Relaxed structures: amorphous B57C25N18 at 1.877 g/cm³

A learned potential made each cell by melting and quenching, and DFT then relaxed it at 0 K.

A cell of the glass, at a fixed density (B56C25N18), relaxed in r2SCAN+rVV10:
99
Lattice="10.0802 0 0 0 10.0802 0 0 0 10.0802" pbc="T T T"
B 0.31 7.576 0.043
N 7.901 0.673 0.082
B 4.033 3.843 0.076
B 6.112 7.954 0.211
N 3.758 2.445 0.349
C 2.194 7.637 0.42
B 0.17 5.624 0.591
B 8.809 7.865 0.645
N 3.368 0.067 0.776
C 3.726 5.149 0.926
B 8.989 3.262 1.163
B 3.379 1.458 1.294
B 2.935 8.834 1.291
B 7.504 1.075 1.379
B 1.201 6.835 1.396
B 1.23 4.984 1.701
B 5.644 7.331 1.74
N 7.961 2.381 1.8
C 9.759 4.535 1.835
B 4.874 5.732 1.893
C 2.688 4.689 2.014
C 8.489 8.114 2.222
N 6.721 0.164 2.307
B 7.081 8.798 2.474
N 3.184 1.962 2.683
N 3.286 8.531 2.658
B 5.409 0.467 2.883
B 2.592 3.269 2.945
C 0.947 7.453 2.864
B 9.862 8.641 2.862
B 4.602 9.027 3.117
B 7.892 2.603 3.2
B 8.597 6.863 3.198
C 5.845 7.991 3.168
B 9.84 5.059 3.311
B 4.462 1.793 3.389
B 3.294 4.934 3.431
C 4.899 5.187 3.399
B 5.955 6.378 3.472
B 2.367 7.822 3.495
C 0.045 6.544 3.711
N 9.893 9.776 3.746
N 7.03 3.616 3.772
B 5.597 3.816 3.87
C 7.427 6.127 3.939
N 8.924 2.03 4.022
B 7.856 4.684 4.166
B 8.986 0.64 4.334
C 2.478 3.923 4.321
N 4.816 2.735 4.497
N 9.297 4.36 4.631
B 5.494 8.098 4.77
B 9.316 2.913 5.031
C 2.868 7.72 4.992
B 0.631 9.55 4.955
B 3.745 3.422 5.203
B 9.972 6.974 5.22
B 7.717 6.808 5.354
C 4.132 8.155 5.448
N 8.271 0.342 5.638
C 6.807 8.038 5.723
C 0.477 8.245 5.663
B 2.152 4.203 5.839
B 7.578 9.267 5.776
B 9.766 5.158 5.89
B 1.857 7.554 6.144
C 8.872 6.337 6.269
N 9.419 2.501 6.404
N 3.478 4.066 6.445
B 1.3 9.282 6.401
B 8.698 1.278 6.743
C 0.911 4.547 6.694
B 4.047 8.565 7.001
B 10.048 3.456 7.316
B 6.604 8.004 7.369
B 2.395 8.613 7.565
B 2.065 6.884 7.699
B 9.021 6.958 7.691
B 3.758 4.503 7.824
C 5.31 8.582 7.879
B 1.391 5.314 8.047
N 8.455 0.919 8.063
C 7.741 7.575 8.319
C 2.957 5.741 8.406
B 5.777 10.045 8.443
B 0.377 6.698 8.502
N 4.632 0.879 8.735
B 7.37 0.322 8.847
N 4.461 3.663 8.751
C 9.813 3.788 8.841
B 1.596 7.965 9.015
B 4.33 2.211 9.105
C 0.345 5.051 9.244
B 8.705 1.586 9.341
C 5.09 8.666 9.38
C 7.564 7.687 9.712
B 4.178 9.917 9.674
C 9.236 2.931 9.77
B 3.045 6.158 9.909

A cell of the glass, at a fixed density (B58C25N18), relaxed in r2SCAN+rVV10:
101
Lattice="10.1425 0 0 0 10.1425 0 0 0 10.1425" pbc="T T T"
C 4.518 8.165 0.012
B 6.809 0.114 0.096
B 5.186 1.027 0.076
B 4.929 4.186 0.118
C 3.458 4.395 0.416
B 0.971 5.561 0.409
C 9.047 7.002 0.351
B 6.25 2.397 0.689
B 1.974 1.149 0.835
B 9.736 3.368 0.805
C 7.208 8.86 0.839
N 6.033 3.835 0.981
B 0.373 7.041 1.007
B 5.62 8.769 1.011
B 4.196 0.213 1.209
N 0.411 4.498 1.24
C 2.707 9.906 1.171
B 7.667 1.621 1.404
B 6.022 0.913 1.549
B 7.276 4.282 1.503
C 8.351 3.11 1.562
N 2.34 2.211 1.726
B 2.96 3.561 1.671
B 1.904 8.934 1.826
B 8.384 6.692 1.879
N 7.441 5.625 2.116
C 0.925 7.921 2.195
C 5.253 9.86 2.233
B 8.03 9.116 2.254
C 8.429 0.604 2.422
B 0.515 4.783 2.657
B 9.14 2.926 2.916
C 8.564 7.74 3.051
C 9.328 1.383 3.176
B 2.433 2.395 3.204
N 3.116 3.707 3.171
B 9.921 8.491 3.16
N 1.619 5.604 3.276
B 6.692 5.724 3.314
B 1.56 7.015 3.384
N 9.701 4.137 3.512
B 5.108 9.617 3.688
B 2.859 4.996 3.849
B 0.389 0.755 3.943
C 1.754 1.491 4.344
C 0.124 9.416 4.327
N 6.033 5.7 4.405
N 1.999 7.629 4.613
B 9.828 4.5 4.92
N 3.578 5.716 4.936
B 8.807 7.098 4.865
N 5.031 9.552 4.957
B 1.374 8.852 5.064
B 5.034 5.827 5.4
N 9.511 5.864 5.443
B 2.605 0.702 5.491
B 1.322 2.496 5.465
B 2.828 6.841 5.501
B 9.211 9.399 5.517
N 0.294 3.493 5.728
N 8.55 8.137 5.82
B 4.955 0.235 6.119
N 3.869 1.21 6.077
C 1.884 9.666 6.287
C 9.353 0.278 6.628
N 2.133 2.717 6.682
B 3.543 2.401 6.773
B 1.215 3.819 6.822
B 0.038 6.073 6.776
C 5.35 6.129 7.002
C 2.864 7.275 7.014
B 0.645 0.183 7.149
B 8.655 7.875 7.308
C 5.854 10.104 7.341
C 1.145 5.155 7.413
B 2.508 8.744 7.37
C 4.425 3.443 7.493
B 5.069 4.759 7.602
C 9.955 7.251 7.821
B 9.269 0.921 7.866
B 4.112 6.756 7.854
B 6.609 9.064 7.893
B 2.406 6.016 7.968
B 6.128 7.075 8.14
B 1.373 7.535 8.253
C 7.488 7.925 8.362
B 6.107 0.629 8.719
C 5.183 3.556 8.663
B 1.197 0.154 8.812
B 1.16 5.631 8.929
C 2.049 8.954 8.885
N 8.939 1.708 8.987
C 4.884 7.369 9.064
B 5.881 2.215 9.164
B 9.86 6.529 9.285
B 7.521 1.601 9.508
B 2.634 5.192 9.648
N 1.096 1.21 9.823
B 10.074 2.112 9.828
B 7.891 7.949 9.94
B 3.081 8.831 10.056

A cell of the glass, at a fixed density (B56C25N18), relaxed in r2SCAN+rVV10:
99
Lattice="10.0802 0 0 0 10.0802 0 0 0 10.0802" pbc="T T T"
B 9.675 5.607 0.14
C 4.259 9.647 0.128
B 5.883 5.125 0.279
B 8.76 8.938 0.335
C 7.374 4.237 0.445
C 0.939 0.144 0.903
N 1.625 2.928 0.904
B 1.829 1.371 0.969
B 4.248 4.24 1.124
B 3.388 2.826 1.153
C 6.266 7.6 1.272
B 3.885 8.746 1.256
C 3.277 1.38 1.483
N 9.341 5.399 1.558
B 8.007 4.862 1.728
B 6.328 6.192 1.69
B 4.763 7.42 1.73
N 8.249 9.05 1.69
B 5.791 4.543 1.851
B 3.189 5.389 1.901
B 4.055 0.243 2.11
B 1.243 3.612 2.174
B 6.958 8.691 2.196
B 1.34 9.465 2.195
C 1.768 5.073 2.372
B 0.287 5.439 2.486
C 2.829 9.083 2.479
B 4.412 3.525 2.599
C 3.882 6.552 2.685
B 9.086 9.733 2.67
C 6.881 5.189 2.79
B 2.864 7.657 3.115
N 0.247 9.037 3.062
N 8.817 0.935 3.158
B 9.644 1.907 3.176
N 0.343 3.058 3.22
C 4.957 0.283 3.375
B 6.181 9.382 3.576
B 0.338 7.868 3.818
B 3.778 9.37 3.84
B 1.658 5.672 3.909
N 1.689 7.255 3.925
C 4.279 2.985 3.963
N 0.001 5.398 4.022
B 6.821 5.968 4.124
B 9.78 3.958 4.205
B 4.085 5.937 4.17
B 4.778 1.553 4.337
B 9.293 6.681 4.316
N 7.918 6.747 4.666
C 2.854 5.234 4.905
C 5.41 6.29 4.912
B 3.426 3.768 5.024
C 3.693 8.421 5.012
B 5.143 7.924 5.109
C 6.418 8.954 5.075
C 8.72 3.537 5.162
B 2.391 7.676 5.251
B 7.317 7.794 5.566
C 7.65 3.653 5.755
C 5.017 1.139 5.867
B 6.194 0.043 6.107
C 5.838 5.577 6.12
N 3.084 3.058 6.249
B 2.106 5.712 6.206
B 3.625 1.746 6.373
N 1.756 7.094 6.397
B 6.575 4.313 6.587
N 7.226 7.506 7.018
B 4.532 0.505 7.198
N 1.531 4.817 7.155
B 1.833 9.924 7.168
C 2.958 0.722 7.326
B 2.15 3.532 7.273
B 6.314 6.43 7.322
B 0.679 7.572 7.265
C 0.644 9.139 7.391
C 7.131 10.025 7.425
B 7.536 8.592 7.918
N 9.939 6.615 7.982
B 7.635 1.141 8.133
C 6.6 4.289 8.145
B 0.613 5.367 8.134
B 5.706 10.018 8.208
N 1.938 2.822 8.529
B 2.642 1.555 8.682
B 5.919 5.542 8.716
B 0.231 9.656 8.659
N 7.935 2.153 8.859
B 7.343 3.365 9.2
B 8.868 6.668 9.161
N 7.944 8.177 9.349
N 0.504 4.729 9.444
B 7.588 5.326 9.384
C 5.487 9.335 9.502
B 1.304 3.536 9.644
B 3.323 0.836 10.022
B 6.475 8.296 10.001
C 10.033 9.75 10.071

A cell of the glass, at a fixed density (B56C25N18), relaxed in r2SCAN+rVV10:
99
Lattice="10.0802 0 0 0 10.0802 0 0 0 10.0802" pbc="T T T"
C 1.337 2.069 0.381
C 0.159 2.741 0.539
B 2.677 2.753 0.586
C 4.168 0.384 0.714
C 3.996 1.786 0.843
B 4.317 5.442 0.798
C 0.577 9.618 0.754
N 7.454 8.983 0.897
N 3.46 7.979 0.955
B 8.01 2.613 1.094
N 5.228 4.34 1.078
B 8.335 5.374 1.197
B 7.299 0.182 1.305
C 9.874 8.816 1.262
B 8.581 8.054 1.494
B 3.468 9.339 1.504
N 3.116 5.594 1.649
N 7.211 1.459 1.735
B 10.016 3.762 1.679
B 2.354 4.376 1.841
N 8.397 6.647 1.923
B 2.813 7.039 1.862
C 8.404 3.951 1.99
B 3.45 2.499 2.098
B 4.954 3.423 2.174
N 1.016 4.34 2.424
N 2.714 9.418 2.741
B 6.71 1.777 3.123
B 2.084 8.123 3.052
N 3.216 1.774 3.342
B 8.233 6.667 3.377
C 5.561 2.852 3.484
B 7.959 4.182 3.511
B 2.673 0.442 3.662
B 0.872 4.854 3.816
N 7.737 5.476 4.071
B 4.228 2.267 4.248
C 8.461 7.913 4.189
C 7.59 1.506 4.327
C 1.171 7.913 4.31
B 9.763 8.64 4.418
B 1.311 6.362 4.5
B 6.541 3.364 4.62
B 8.155 2.805 4.76
N 1.016 3.853 4.89
C 2.23 0.112 5.14
B 8.114 0.28 5.135
N 9.596 9.988 5.05
B 6.944 5.634 5.308
B 7.412 8.137 5.305
B 2.325 4.367 5.395
N 2.33 5.83 5.399
B 1.918 8.743 5.431
B 0.696 0.568 5.492
C 3.856 2.213 5.81
B 0.326 2.941 5.773
C 3.639 3.678 5.818
C 6.269 4.293 5.845
N 6.625 6.969 5.787
N 7.184 9.487 5.837
B 2.521 1.389 5.943
N 8.964 2.895 5.996
B 4.755 4.658 6.146
B 3.045 6.532 6.443
C 1.109 1.802 6.453
B 5.518 7.193 6.682
B 6.003 9.809 6.705
B 4.676 1.374 6.803
C 4.449 5.994 6.925
B 2.13 7.838 6.906
B 8.429 2.277 7.229
B 6.363 3.593 7.273
C 5.256 8.582 7.299
N 6.959 2.256 7.474
B 0.79 7.769 7.616
B 6.037 1.158 7.817
B 0.626 1.284 7.834
B 2.206 9.041 8.009
C 9.569 7.603 8.288
B 3.304 0.278 8.417
C 9.334 1.788 8.39
B 4.844 5.628 8.403
C 1.704 0.26 8.544
B 4.336 1.612 8.47
B 4.231 8.781 8.483
B 6.029 9.43 8.525
C 5.835 4.346 8.571
C 8.465 8.121 8.871
B 8.716 6.617 9.002
B 7.134 4.768 9.158
B 4.742 0.128 9.392
B 7.332 8.876 9.462
N 4.387 6.226 9.636
C 4.035 2.611 9.666
C 8.254 5.396 9.717
B 3.955 7.612 9.725
B 8.979 2.282 9.789
B 5.108 3.715 9.816
B 1.294 0.584 10.013

A cell of the glass, at a fixed density (B58C25N18), relaxed in r2SCAN+rVV10:
101
Lattice="10.1425 0 0 0 10.1425 0 0 0 10.1425" pbc="T T T"
B 7.123 9.732 0.105
B 0.312 6.58 0.331
B 2.967 3.866 0.457
B 2.603 6.23 0.507
B 1.428 9.76 0.497
B 5.624 2.975 0.703
B 4.9 4.746 0.809
B 8.785 9.256 0.848
C 0.115 9.212 0.928
C 2.249 0.905 1.064
N 8.185 5.483 1.303
B 5.879 9.193 1.586
B 9.891 8.016 1.757
B 7.485 9.868 1.826
B 4.837 0.43 1.941
B 4.259 3.402 1.873
B 6.908 5.107 1.944
C 5.559 5.926 1.924
C 0.399 6.527 1.852
B 5.824 7.435 1.925
B 5.26 2.022 2.015
B 1.673 2.267 1.971
C 2.619 3.563 1.961
C 2.097 6.287 2.035
B 2.943 10.106 2.074
B 9.267 5.718 2.315
C 8.419 8.452 2.262
B 9.305 1.596 2.4
N 0.342 2.109 2.37
B 6.851 2.396 2.398
B 4.466 4.992 2.529
C 7.876 1.111 2.597
C 2.732 4.939 2.752
C 6.97 3.879 2.879
B 6.998 8.257 2.881
B 2.587 7.411 3.061
C 2.792 8.966 3.096
B 5.4 3.359 3.237
B 4.086 9.875 3.254
N 9.035 5.338 3.698
B 8.636 8.809 3.797
B 8.106 4.216 3.881
B 8.132 0.294 3.964
B 3.278 5.235 4.221
C 3.118 6.766 4.398
B 7.152 8.571 4.594
B 3.489 9.06 4.65
C 4.373 0.124 4.695
B 4.989 3.406 4.829
B 9.929 5.592 4.845
N 8.369 3.267 4.927
B 5.129 1.246 5.019
B 9.743 8.263 5.048
N 4.016 4.415 5.23
B 7.476 2.225 5.265
C 8.054 0.831 5.399
B 9.739 3.131 5.37
N 0.116 6.929 5.432
C 3.568 7.655 5.355
N 0.314 4.378 5.481
B 9.587 0.647 5.631
C 5.907 2.357 5.63
N 0.067 9.469 5.776
N 0.155 1.869 5.862
N 6.879 8.777 5.962
B 7.258 10.115 6.403
B 4.517 7.325 6.53
B 4.352 4.763 6.587
B 1.112 4.363 6.671
B 0.867 6.894 6.691
B 1.248 1.849 6.803
B 5.987 8.084 6.85
B 1.04 9.429 6.843
C 6.039 1.961 7.081
N 1.757 3.153 7.179
N 1.63 0.531 7.395
N 1.135 5.62 7.394
C 4.667 6.092 7.428
N 1.262 8.1 7.429
C 6.677 0.834 7.577
C 4.286 3.804 7.805
B 2.885 3.201 8.106
B 5.416 2.852 8.164
N 6.473 7.729 8.21
B 6.149 6.225 8.296
B 4.102 5.19 8.587
B 2.179 0.387 8.735
B 0.671 5.895 8.714
B 1.691 8.062 8.804
C 6.988 5.263 9.069
B 6.711 0.957 9.162
B 6.84 8.518 9.235
N 2.08 9.268 9.428
C 6.149 2.436 9.514
N 9.622 5.908 9.503
C 2.749 2.76 9.55
B 6.382 3.963 9.554
N 1.557 6.815 9.635
C 2.532 1.456 9.827
B 8.249 5.555 9.983
C 3.643 5.296 10.056
